Relaxed surfaces of CsDy2Ru6Ge4As2 (I4/mmm)

Miller indices refer to the conventional cell with roughly a = 4.2 Å, c = 33.8 Å. A slab's termination, or an adsorbate's site, needn't be the most stable one. Unless it was free, the lattice is the bulk crystal's, which may come from another functional.

A (001) slab (4 As, 2 Cs, 4 Dy, 8 Ge and 12 Ru atoms), relaxed in r2SCAN:
30
Lattice="5.9798 0 0 0 5.9798 0 0 0 33.2006" pbc="T T F"
Cs 0 0 8.543
As 2.99 0 10.577
As 0 2.99 10.577
Ru 1.503 1.503 11.729
Ru 4.476 1.503 11.729
Ru 1.503 4.477 11.729
Ru 4.476 4.477 11.729
Ge 0 0 12.883
Ge 2.99 2.99 12.911
Dy 2.99 0 14.135
Dy 0 2.99 14.133
Ge 0 0 15.419
Ge 2.99 2.99 15.435
Ru 1.491 1.495 16.6
Ru 4.488 1.495 16.6
Ru 1.491 4.485 16.6
Ru 4.488 4.485 16.6
Ge 2.99 0 17.766
Ge 0 2.99 17.781
Dy 0 0 19.067
Dy 2.99 2.99 19.066
Ge 2.99 0 20.29
Ge 0 2.99 20.318
Ru 1.503 1.487 21.472
Ru 4.476 1.487 21.472
Ru 1.503 4.493 21.472
Ru 4.476 4.493 21.472
As 0 0 22.624
As 2.99 2.99 22.624
Cs 0 2.99 24.658

A (213) slab (12 As, 6 Cs, 12 Dy, 24 Ge and 36 Ru atoms), relaxed in r2SCAN with the first 34 atoms held:
90
Lattice="9.455 0 0 -0.9455 17.058 0 0 0 27.2685" pbc="T T F"
Ge 0 8.708 11.499
Ge 2.836 13.675 11.62
Ge 0 6.213 11.919
Ge 2.836 11.18 12.041
Ru 4.727 5.061 12.114
Ru 7.564 10.023 12.236
As 5.673 16.118 12.167
Ru 0.945 14.984 12.358
Dy 2.836 7.588 12.646
Cs 0 1.572 12.702
Dy 5.673 12.614 12.758
Ru 7.564 5.218 13.046
As 2.836 4.084 13.237
Ru 0.945 10.18 13.168
Ru 3.782 15.142 13.29
Ge 5.673 9.022 13.363
Ge 8.509 13.989 13.484
Ge 5.673 6.527 13.784
Ge 8.509 11.494 13.905
Ru 0.945 5.375 13.978
As 1.891 16.433 14.031
Ru 3.782 10.337 14.1
Ru 6.618 15.299 14.223
Dy 8.509 7.903 14.511
Cs 5.673 1.887 14.567
Dy 1.891 12.929 14.622
Ru 3.782 5.533 14.911
Ru 6.618 10.494 15.033
As 8.509 4.399 15.102
Ge 1.891 9.337 15.228
Ru 0 15.456 15.155
Ge 4.727 14.304 15.349
Ge 1.891 6.842 15.649
Ge 4.727 11.809 15.77
Ge 7.569 6.568 8.415
As 3.822 15.194 8.352
Ru 2.896 5.077 8.459
Cs 7.796 0.694 8.561
Ge 0.434 11.052 8.582
Ru 6.083 8.511 8.81
Ru -0.452 13.367 8.879
Dy 1.098 6.985 9.044
As 1.019 3.859 9.189
Ru 5.71 5.29 9.325
Dy 3.481 12.076 9.257
Ge 3.709 8.679 9.374
Ru 8.386 9.354 9.451
Ru 1.998 14.505 9.585
Ge 6.673 13.306 9.668
Ru 8.546 4.988 10.061
Ge 6.554 10.788 10.083
As -0.033 15.546 10.153
Ge 3.77 6.285 10.25
Ru 1.828 9.846 10.258
Cs 3.703 1.308 10.411
Ru 4.782 14.608 10.445
As 6.609 3.94 11.087
Dy 6.648 7.304 11.088
Ru 1.91 4.95 11.158
Dy -0.002 12.274 11.158
Ru 4.708 9.857 11.277
Ru 7.55 14.774 11.399
Ru 6.633 5.743 15.87
Ru 0.02 10.66 15.991
Dy 4.73 8.243 16.111
Ru 2.817 15.567 16.11
Dy 7.534 13.213 16.181
As 7.574 16.577 16.181
Ru -0.055 5.909 16.823
Cs 1.97 2.151 16.858
Ru 2.899 10.671 17.01
Ge 0.958 14.231 17.018
As 4.761 4.971 17.115
Ge 7.628 9.729 17.186
Ru 5.636 15.529 17.208
Ge 7.509 7.211 17.601
Ru 2.729 6.012 17.684
Ru 5.797 11.163 17.817
Ge 1.018 11.838 17.895
Ru 8.473 15.226 17.943
Dy 1.246 8.441 18.011
As 3.708 16.658 18.079
Dy 3.63 13.532 18.224
Ru 5.179 7.15 18.389
Ru 8.099 12.006 18.458
Cs 7.332 2.764 18.708
Ge 4.294 9.465 18.686
Ru 1.831 15.44 18.81
As 0.906 5.323 18.916
Ge 6.613 13.949 18.854

A (103) slab (6 As, 3 Cs, 6 Dy, 12 Ge and 18 Ru atoms), relaxed in r2SCAN with the first 15 atoms held:
45
Lattice="4.2284 0 0 -2.1142 17.9766 0 0 0 27.6139" pbc="T T F"
Ge 2.114 7.606 12.146
Ge 0 2.296 12.404
Ru 0 8.699 12.559
As 0 14.99 12.671
Ru 2.114 3.394 12.818
Ru 2.114 16.066 13.077
Dy 0 5.704 13.689
Cs 2.114 12.009 13.807
Dy 2.114 0.338 13.925
Ru 2.114 7.953 14.537
Ru 0 2.648 14.796
As 0 9.029 14.943
Ru 0 15.32 15.055
Ge 2.114 3.746 15.21
Ge 2.114 16.413 15.467
Ge 2.114 7.907 8.236
Ge 0 3.947 8.418
Ru 0 9.183 8.483
As 0 16.945 8.605
Ru 2.114 5.101 8.835
Ru 2.114 17.737 9.227
Cs 2.114 13.739 9.565
Dy 2.114 1.844 9.914
Dy 0 6.993 10.014
Ru 2.114 9.216 10.396
As 0 10.316 10.611
Ru 0 4.109 10.809
Ru 0 16.844 11.078
Ge 2.114 5.204 11.272
Ge 2.114 17.925 11.574
Ge 2.114 6.093 16.04
Ge 0 0.838 16.342
Ru 0 7.175 16.536
Ru 2.114 1.933 16.805
As 0 13.702 17.003
Ru 2.114 14.803 17.217
Dy 0 17.025 17.6
Dy 0 4.197 17.7
Cs 2.114 10.279 18.049
Ru 2.114 6.281 18.387
Ru 0 0.94 18.779
As 0 7.073 19.009
Ru 0 14.835 19.131
Ge 2.114 2.095 19.195
Ge 2.114 16.111 19.378

A (116) slab (8 As, 4 Cs, 8 Dy, 16 Ge and 24 Ru atoms), relaxed in r2SCAN:
60
Lattice="5.9798 0 0 0 19.0627 0 0 0 26.542" pbc="T T F"
As 0 12.191 8.234
Ge 0 6.94 8.554
Cs 2.99 14.834 8.732
Ge 0 1.27 8.82
Ru 1.705 10.866 9.164
Ru 4.275 10.866 9.164
Dy 2.99 8.124 9.391
Ru 1.602 5.392 9.46
Ru 4.378 5.392 9.46
Dy 2.99 2.383 9.675
Ru 1.575 18.777 9.733
Ru 4.404 18.777 9.733
Ge 0 9.192 9.791
Ge 0 3.596 9.936
As 0 16.99 10.273
As 2.99 11.415 11.122
Ge 2.99 5.675 11.387
Dy 0 6.712 11.679
Ru 1.47 9.618 11.705
Ru 4.51 9.618 11.705
Ge 2.99 19.017 11.653
Cs 0 13.466 11.809
Dy 0 0.945 11.938
Ru 1.469 3.857 11.887
Ru 4.51 3.857 11.887
Ru 1.493 17.201 12.16
Ru 4.487 17.201 12.16
Ge 2.99 7.924 12.533
Ge 2.99 2.198 12.784
As 2.99 15.492 12.947
As 0 9.972 13.595
Ge 0 4.203 13.758
Ge 0 17.54 14.009
Ru 1.497 8.263 14.382
Ru 4.483 8.263 14.382
Dy 2.99 5.456 14.604
Ru 1.52 2.544 14.655
Ru 4.459 2.544 14.655
Cs 2.99 11.998 14.733
Ru 1.52 15.846 14.837
Ru 4.46 15.846 14.837
Ge 0 6.446 14.889
Dy 2.99 18.752 14.863
Ge 0 0.726 15.155
As 0 14.048 15.42
As 2.99 8.473 16.269
Ge 2.99 2.805 16.606
Ru 1.414 6.687 16.809
Ru 4.565 6.687 16.809
Ge 2.99 16.272 16.751
Dy 0 4.018 16.867
Ru 1.388 1.009 17.082
Ru 4.591 1.009 17.082
Dy 0 17.34 17.151
Ru 1.285 14.598 17.378
Ru 4.695 14.598 17.378
Ge 2.99 5.131 17.722
Cs 0 10.629 17.81
Ge 2.99 18.524 17.988
As 2.99 13.273 18.308

A (217) slab (12 As, 6 Cs, 12 Dy, 24 Ge and 36 Ru atoms), relaxed in r2SCAN:
90
Lattice="9.455 0 0 0.9455 18.0758 0 0 0 26.9177" pbc="T T F"
Ge 0.789 11.207 8.331
Cs 2.091 1.337 8.637
Ru 2.022 15.161 8.697
As 9.474 16.438 8.774
Dy 3.576 12.765 8.92
Ge 6.46 14.236 8.89
Ru 9.663 5.643 8.988
As 4.614 4.401 9.138
Ge 7.618 7.094 9.259
Ru 6.249 9.233 9.252
Ru 4.627 15.598 9.481
Ru 2.669 5.52 9.734
Ru 8.479 10.343 9.663
Dy 1.033 8.013 9.878
Ge 3.853 9.507 9.922
Ge 6.614 11.861 9.877
Ru 7.529 16.045 10.079
Dy 9.468 13.585 10.221
Cs 7.478 2.112 10.413
Ru 5.742 5.983 10.438
Ru 1.928 10.88 10.422
As 5.647 17.546 10.511
Ge 2.814 14.979 10.896
As 0.876 4.606 11.022
Ge 3.766 7.241 11.046
Ru 0.923 16.487 11.009
Ru 4.789 11.239 11.314
Ru 8.482 6.163 11.413
Dy 6.705 8.631 11.741
Ge 9.482 10.151 11.849
Ge 2.858 12.669 11.791
Ru 3.761 16.935 11.9
Dy 5.677 14.331 11.965
Ru 7.57 11.616 12.13
As 0.909 0.245 12.329
Ge 8.474 15.814 12.301
Ru 1.913 6.358 12.386
Cs 3.838 2.801 12.52
As 6.607 5.352 12.648
Ru 6.6 17.268 12.728
Ge 9.486 7.789 12.867
Ru 0.904 12.037 13.005
Dy 2.893 9.301 13.135
Ru 4.728 6.744 13.242
Ge 8.455 13.466 13.367
Ge 5.727 10.841 13.551
Ru 9.454 17.563 13.676
Dy 1.835 15.006 13.783
Ru 3.823 12.27 13.913
Ge 4.697 16.518 14.05
Ru 7.583 7.039 14.19
As 6.63 0.88 14.269
Cs 9.399 3.43 14.397
Ru 2.815 17.95 14.532
As 2.873 5.987 14.588
Ge 5.708 8.493 14.617
Ru 6.612 12.691 14.788
Ru 0.967 7.373 15.018
Dy 8.506 9.977 14.953
Ge 1.869 11.639 15.127
Ge 4.701 14.156 15.069
Dy 7.477 15.676 15.177
Ru 4.755 0.069 15.505
Ru 9.394 13.068 15.604
As 2.906 1.626 15.895
Ru 3.805 7.821 15.908
Ge 0.962 17.066 15.871
Ge 1.913 9.329 16.021
As 8.536 6.762 16.407
Ru 7.495 0.249 16.479
Cs 5.759 4.12 16.504
Ru 2.8 13.427 16.496
Dy 4.714 10.722 16.697
Ru 6.653 8.262 16.839
Ge 7.569 12.446 17.041
Ge 0.874 14.8 16.996
Dy 3.694 16.294 17.04
Ru 1.113 0.711 17.183
Ru 5.703 13.964 17.254
Ru 9.555 8.709 17.437
Ru 7.933 15.075 17.666
Ge 6.564 17.213 17.659
As 8.623 1.831 17.78
Ru 3.574 0.589 17.929
Ge 7.722 10.071 18.028
Dy 1.152 11.543 17.997
As 4.709 7.869 18.144
Ru 2.706 9.146 18.22
Cs 1.691 4.894 18.281
Ge 3.938 13.1 18.587

A (101) slab (6 As, 3 Cs, 6 Dy, 12 Ge and 18 Ru atoms), relaxed in r2SCAN:
45
Lattice="4.2284 0 0 -2.1142 16.9529 0 0 0 28.3705" pbc="T T F"
As 2.114 2.616 8.03
Ru 0 3.527 8.486
Dy 2.114 5.634 8.795
Ru 0 7.889 9.019
Ge 2.114 9.031 8.958
Ge 2.114 11.605 9.297
Ru 0 12.676 9.635
Cs 2.114 16.573 9.609
Ru 2.114 3.006 10.463
Ge 0 4.139 10.767
Ge 0 6.622 11.036
Ru 2.114 7.801 11.074
Dy 0 10.263 11.231
Ru 2.114 12.61 11.56
As 0 13.785 11.704
As 2.114 1.5 12.386
Ru 0 2.607 12.588
Dy 2.114 5.039 12.889
Ru 0 7.607 13.189
Ge 2.114 8.772 13.304
Ge 2.114 11.288 13.563
Ru 0 12.458 13.717
Cs 2.114 15.898 14.185
Ru 2.114 2.385 14.653
Ge 0 3.555 14.808
Ge 0 6.072 15.066
Ru 2.114 7.237 15.182
Dy 0 9.805 15.481
Ru 2.114 12.236 15.783
As 0 13.344 15.985
As 2.114 1.059 16.667
Ru 0 2.233 16.81
Dy 2.114 4.581 17.14
Ru 0 7.043 17.296
Ge 2.114 8.221 17.335
Ge 2.114 10.704 17.604
Ru 0 11.838 17.907
Ru 2.114 2.168 18.736
Cs 2.114 15.224 18.762
Ge 0 3.239 19.073
Ge 0 5.813 19.413
Ru 2.114 6.954 19.351
Dy 0 9.21 19.576
Ru 2.114 11.316 19.885
As 0 12.227 20.341

A (219) slab (14 As, 7 Cs, 14 Dy, 28 Ge and 42 Ru atoms), relaxed in r2SCAN:
105
Lattice="9.455 0 0 -2.8365 18.8505 0 0 0 28.011" pbc="T T F"
Ru 6.066 10.934 8.364
Cs 7.787 6.672 8.523
Ge 3.839 11.845 8.537
As 0.828 9.622 8.731
Ru 5.073 16.248 8.668
Ge 2.913 17.304 8.819
Ru 6.73 2.584 9.05
As 4.761 3.91 9.051
Dy 6.653 13.441 9.124
Ge -0.067 15.069 9.067
Ru -1.023 10.919 9.214
Ge 1.741 1.788 9.303
Dy 8.459 0.07 9.369
Ru -1.94 16.426 9.543
Ru -0.121 3.126 9.797
Ru 1.944 11.345 9.89
Cs 3.735 7.648 10.202
Ge 0.053 12.832 10.219
Ru 1.008 16.862 10.181
Ru 2.816 3.62 10.398
Ge -0.868 18.396 10.46
Dy 4.819 1.137 10.639
As 6.624 10.186 10.569
Dy 2.858 14.25 10.623
As 0.907 5.109 10.719
Ru 4.738 11.727 10.779
Ge 5.683 15.81 10.941
Ru 3.771 17.272 11.089
Ge 7.55 2.535 11.249
Ru 5.657 4.063 11.274
Ru 7.627 12.133 11.674
Ru 6.7 17.766 11.948
Ge 5.698 13.545 12.048
As 2.841 11.083 12.118
Ru 8.496 4.552 12.159
Dy -0.93 15.108 12.225
Ge 7.583 0.294 12.306
Cs 0.01 8.535 12.282
Dy 0.946 2.012 12.392
As 6.598 5.982 12.423
Ge 1.856 16.674 12.448
Ru 0.958 12.557 12.469
Ge 3.745 3.499 12.644
Ru -0.006 18.171 12.723
Ru 1.86 4.973 12.94
Ru 3.781 12.955 13.355
Ru 2.778 18.613 13.54
Ge 1.893 14.435 13.655
Ge 3.732 1.259 13.837
Ru 4.696 5.413 13.767
As -0.905 11.934 13.884
Dy 4.756 15.974 13.877
Cs 5.673 9.39 14.005
Dy 6.59 2.806 14.134
As 2.796 6.846 14.127
Ru 6.65 13.367 14.244
Ge -1.841 17.521 14.174
Ge -0.002 4.345 14.356
Ru 8.568 0.166 14.471
Ru 7.565 5.825 14.656
Ru 0.031 13.807 15.071
Ru 1.897 0.609 15.288
Ge -1.854 15.281 15.367
Ru 0.933 6.223 15.542
Ge 0.035 2.106 15.563
As 4.748 12.798 15.588
Dy 0.945 16.768 15.619
Cs 1.881 10.245 15.729
Ge 3.763 18.486 15.705
Dy 2.821 3.671 15.786
As -0.95 7.697 15.893
Ru 2.85 14.228 15.852
Ge 5.648 5.234 15.963
Ru 4.646 1.014 16.063
Ru 3.719 6.647 16.337
Ru 5.689 14.717 16.737
Ge 3.796 16.245 16.762
Ru 7.575 1.507 16.922
Ge 5.663 2.97 17.07
Ru 6.608 7.053 17.232
As 0.984 13.671 17.292
Dy 8.488 4.529 17.388
As 4.722 8.594 17.442
Dy 6.527 17.643 17.372
Ge 2.759 0.383 17.551
Ru -0.925 15.159 17.613
Ru 0.883 1.918 17.83
Ge 1.838 5.948 17.792
Cs 7.611 11.132 17.809
Ru -0.053 7.435 18.121
Ru 2.012 15.654 18.214
Ru 3.831 2.354 18.468
Dy 2.887 18.709 18.642
Ge 0.15 16.992 18.708
Ru 2.914 7.86 18.797
Ge 1.958 3.711 18.944
Dy 4.692 5.339 18.887
As 6.585 14.869 18.96
Ru 4.616 16.196 18.961
Ge 8.433 1.476 19.192
Ru 6.273 2.532 19.343
As 1.063 9.158 19.28
Ge 7.507 6.935 19.474
Cs 3.559 12.108 19.488
Ru 5.28 7.846 19.647

A (2 1 11) slab (14 As, 7 Cs, 14 Dy, 28 Ge and 42 Ru atoms), relaxed in r2SCAN with the first 41 atoms held:
105
Lattice="9.455 0 0 2.8365 19.7763 0 0 0 27.3863" pbc="T T F"
Ru 5.673 6.49 11.706
Ge 2.836 13.621 11.743
Ge 3.782 7.981 11.896
Dy 5.673 15.22 11.867
Ge 8.509 16.768 12.021
Dy 6.618 9.529 12.051
Ge 9.455 11.127 12.174
Ru 6.618 18.259 12.211
As 0.945 5.512 12.311
Ru 7.564 12.623 12.361
Ru 8.509 6.987 12.511
Cs 7.564 2.983 12.763
Ru 9.455 18.756 13.015
As 4.727 0.455 13.215
Ru 10.4 13.12 13.165
Ru 1.891 7.484 13.315
Ge 8.509 14.616 13.352
Ge 9.455 8.975 13.504
Dy 11.346 16.214 13.475
Ge 4.727 17.762 13.63
Dy 2.836 10.523 13.659
Ge 5.673 12.122 13.782
Ru 2.836 19.253 13.819
As 6.618 6.506 13.92
Ru 3.782 13.617 13.969
Ru 4.727 7.982 14.119
Cs 3.782 3.978 14.371
Ru 5.673 19.75 14.623
As 0.945 1.45 14.823
Ru 6.618 14.115 14.773
Ru 7.564 8.479 14.923
Ge 4.727 15.61 14.96
Ge 5.673 9.97 15.113
Dy 7.564 17.209 15.083
Ge 10.4 18.757 15.238
Dy 8.509 11.518 15.267
Ru 5.673 0.471 15.428
Ge 1.891 13.116 15.391
As 2.836 7.501 15.528
Ru 9.455 14.612 15.577
Ru 10.4 8.976 15.727
Ru 3.178 10.456 8.383
Ru 11.434 15.626 8.422
As 9.459 16.924 8.383
Ru 4.135 5.066 8.53
Ge 10.462 11.496 8.489
Ge 1.9 5.979 8.638
Ge 6.481 14.832 8.779
Ge 7.495 9.242 8.931
Dy 3.735 13.154 8.88
Dy 4.748 7.627 9.049
Cs 5.907 0.864 9.076
As 8.364 3.768 9.069
Ru 4.646 16.232 9.148
Ru 5.628 10.652 9.27
Ru 6.501 5.104 9.383
Ru 7.556 16.721 9.778
Ru 8.575 11.12 9.904
As 5.677 18.247 9.97
Ru 9.484 5.578 10.059
Ge 6.708 12.67 10.068
Dy 9.561 14.288 10.128
Ge 7.588 7.083 10.245
Dy 10.377 8.565 10.508
Ge 2.842 15.771 10.593
Ru 10.387 17.254 10.577
Ge 3.777 10.155 10.678
Ru 1.883 11.629 10.744
Cs 1.807 1.983 10.811
As 4.687 4.461 10.786
Ru 2.814 6.035 10.869
Ru 3.79 17.812 11.419
Ru 4.786 12.183 11.548
As 11.331 19.238 11.592
Cs 9.53 4.94 16.086
Ru 8.529 0.939 16.261
As 6.649 2.508 16.331
Ru 2.856 15.11 16.398
Ge 10.436 16.615 16.483
Ru 3.799 9.479 16.567
Ge 1.906 10.99 16.564
Dy 3.812 18.207 16.61
Ge 6.589 19.686 16.896
Dy 4.65 12.468 16.992
Ge 7.508 14.101 17.043
Ru 1.861 1.423 17.075
As 8.515 8.5 17.165
Ru 5.621 15.631 17.227
Ru 6.634 10.024 17.359
Ru 4.826 1.906 17.739
Cs 5.628 6.017 17.709
Ru 8.572 16.111 17.875
Ru 9.525 10.543 17.984
As 2.969 3.263 18.06
Dy 9.428 19.142 18.08
Ge 6.695 17.514 18.204
Ge 7.685 11.936 18.349
Dy 10.445 13.623 18.255
Ge 9.438 1.037 18.492
Ru 7.194 1.928 18.591
Ge 3.738 15.239 18.649
Ru 2.785 11.142 18.725
As 4.74 9.812 18.765
Ru 11.024 16.289 18.774
Cs 1.712 7.812 19.655

A (217) slab (12 As, 6 Cs, 12 Dy, 24 Ge and 36 Ru atoms), relaxed in r2SCAN with the first 36 atoms held:
90
Lattice="9.455 0 0 0.9455 18.0758 0 0 0 26.5326" pbc="T T F"
Ru 3.782 1.208 11.255
Ru 2.836 8.831 11.304
Dy 0.945 11.414 11.304
Ru 8.509 14.058 11.28
Ge 3.782 12.965 11.709
Ge 6.618 15.496 11.73
Ru 6.618 1.554 12.135
Dy 9.455 17.047 12.135
Ru 5.673 9.178 12.184
Ru 1.891 14.404 12.159
Ge 1.891 0.467 12.563
As 4.727 2.971 12.594
Cs 7.564 5.539 12.599
As 0.945 8.107 12.605
Ge 3.782 10.611 12.636
Ru 9.455 1.901 13.015
Ru 4.727 14.75 13.039
Ru 8.509 9.524 13.064
Dy 6.618 12.107 13.063
Ge 9.455 13.658 13.469
Ge 2.836 16.189 13.489
Ru 2.836 2.247 13.895
Ru 1.891 9.87 13.943
Ru 7.564 15.096 13.919
Dy 5.673 17.74 13.895
Ge 7.564 1.16 14.323
As 0.945 3.663 14.354
Cs 3.782 6.231 14.359
As 6.618 8.8 14.364
Ge 9.455 11.303 14.395
Ru 5.673 2.593 14.775
Ru 4.727 10.216 14.823
Dy 2.836 12.799 14.823
Ru 0.945 15.442 14.799
Ge 5.673 14.35 15.229
Ge 8.509 16.881 15.249
Ge 1.955 11.667 8.239
Ge 4.748 14.337 8.263
Cs 5.901 3.947 8.672
Ru 9.544 12.989 8.804
Ru 5.745 18.033 8.811
Ru 4.122 8.164 8.883
Dy 7.544 15.597 8.891
As 2.858 1.291 9.019
Ge 10.281 17.217 9.03
As 8.339 6.914 9.116
Ge 1.911 9.246 9.095
Ru 2.929 13.428 9.501
Ru 7.48 0.43 9.629
Ru 6.479 8.174 9.653
Dy 4.678 10.719 9.707
Ge 7.551 12.3 9.913
Ge 1.001 14.865 9.936
Ru 0.94 0.845 10.343
Dy 3.801 16.498 10.329
Ru 9.475 8.502 10.419
Ru 5.675 13.728 10.377
Cs 1.826 4.826 10.49
As 8.497 2.285 10.809
Ge 7.574 9.965 10.851
As 4.698 7.278 11.009
Ge 6.612 17.793 10.964
Dy 0.888 0.274 15.4
Ru 8.587 2.821 15.712
Ru 7.587 10.566 15.734
Ru 3.747 15.778 15.727
Ge 5.697 12.042 15.967
Ge 3.802 1.7 16.103
As 6.744 4.369 16.098
As 2.826 9.532 16.158
Cs 9.563 6.913 16.438
Ru 1.854 3.072 16.578
Ru 0.948 11.001 16.632
Dy 8.411 13.506 16.723
Ru 6.679 16.072 16.651
Ge 1.878 15.115 17.072
Dy 6.573 0.928 17.218
Ge 4.737 17.427 17.215
Ru 3.848 11.399 17.323
Ru 9.418 16.505 17.347
Ru 4.939 3.454 17.364
Ge 9.519 1.89 17.825
As 3.007 4.678 17.807
Ru 2.252 17.618 17.821
Ge 1.999 12.715 17.945
As 8.498 10.509 17.959
Dy 4.841 14.146 17.998
Ru 7.386 3.281 18.131
Ru 6.482 11.759 18.144
Cs 5.462 7.759 18.178

A (215) slab (12 As, 6 Cs, 12 Dy, 24 Ge and 36 Ru atoms), relaxed in r2SCAN:
90
Lattice="9.455 0 0 -4.7275 17.4723 0 0 0 27.2086" pbc="T T F"
Ru 3.703 13.09 8.391
Ge -1.14 12.295 8.523
Cs -4.512 17.263 8.609
As 1.922 14.569 8.653
Ru 1.213 8.603 8.794
Dy 2.734 5.97 8.852
Ge 5.512 7.513 8.946
Ge -0.884 9.802 9.095
As 2.695 2.828 9.216
Ru -2.881 13.675 9.225
Ru 7.907 3.948 9.3
Ge 5.763 5.052 9.59
Ru 3.652 8.804 9.613
Dy 1.898 11.487 9.746
Ru -0.01 13.944 9.899
Ru 0.869 4.036 9.994
Dy -0.929 6.501 10.269
Cs 5.618 0.529 10.429
Ru 6.659 9.027 10.382
Ge 4.732 12.856 10.479
As -1.892 15.411 10.482
Ru 3.833 4.194 10.815
Ru 2.823 14.312 10.859
Ge 1.883 7.918 10.956
Ge 4.775 10.439 11.004
As 8.5 2.959 11.314
Ru -0.009 9.361 11.321
Dy -1.904 12.048 11.548
Ge 1.904 5.498 11.614
Ru 6.607 4.412 11.777
Ru -3.789 14.637 11.797
Dy 4.748 7.024 12.052
Ge 0.924 13.472 12.092
Ru 2.86 9.656 12.275
As 3.765 16.014 12.296
Cs 1.941 1.046 12.615
Ge -1.881 8.486 12.567
Ru -0.962 14.868 12.649
Ru 0.002 4.62 12.763
Ge 0.939 11.033 12.811
As 4.761 3.545 13.019
Ru 5.686 9.857 13.165
Ge 7.567 6.034 13.3
Dy 3.781 12.512 13.359
Ru 1.86 15.174 13.527
Ru 2.867 4.856 13.682
Dy 0.947 7.518 13.849
Ge -2.84 13.997 13.908
Ru -0.958 10.174 14.044
As -0.033 16.485 14.19
Ge 3.788 8.997 14.398
Ru 4.726 15.411 14.445
Cs 7.514 1.512 14.594
Ru 5.69 5.162 14.56
Ge -2.846 11.545 14.641
As 0.962 4.017 14.913
Ru 1.868 10.374 14.933
Ge 3.804 6.558 15.117
Dy -0.021 13.006 15.157
Ru -0.938 5.394 15.411
Ru -1.88 15.619 15.431
Ge 2.823 14.532 15.594
Dy 6.631 7.983 15.66
Ru 4.736 10.669 15.887
As -3.773 17.071 15.895
Ge -0.047 9.592 16.205
Ru 1.905 5.718 16.35
Ge 2.845 12.113 16.252
Ru 0.895 15.836 16.393
As 6.62 4.619 16.727
Ge -0.005 7.175 16.73
Cs 3.837 2.029 16.78
Ru -1.931 11.004 16.827
Dy 5.656 13.529 16.94
Ru 3.858 15.994 17.215
Ru 4.738 6.087 17.31
Dy 2.829 8.543 17.462
Ru 1.076 11.227 17.595
Ge -1.036 14.978 17.619
Ru -3.179 16.083 17.909
Ru 7.608 6.356 17.984
As 2.033 17.203 17.992
Ge 5.611 10.229 18.113
Ge -0.784 12.517 18.263
Ru 3.515 11.427 18.415
Dy 1.994 14.06 18.356
Cs -0.215 2.767 18.6
As 2.805 5.461 18.555
Ge 5.867 7.736 18.686
Ru 1.025 6.941 18.818
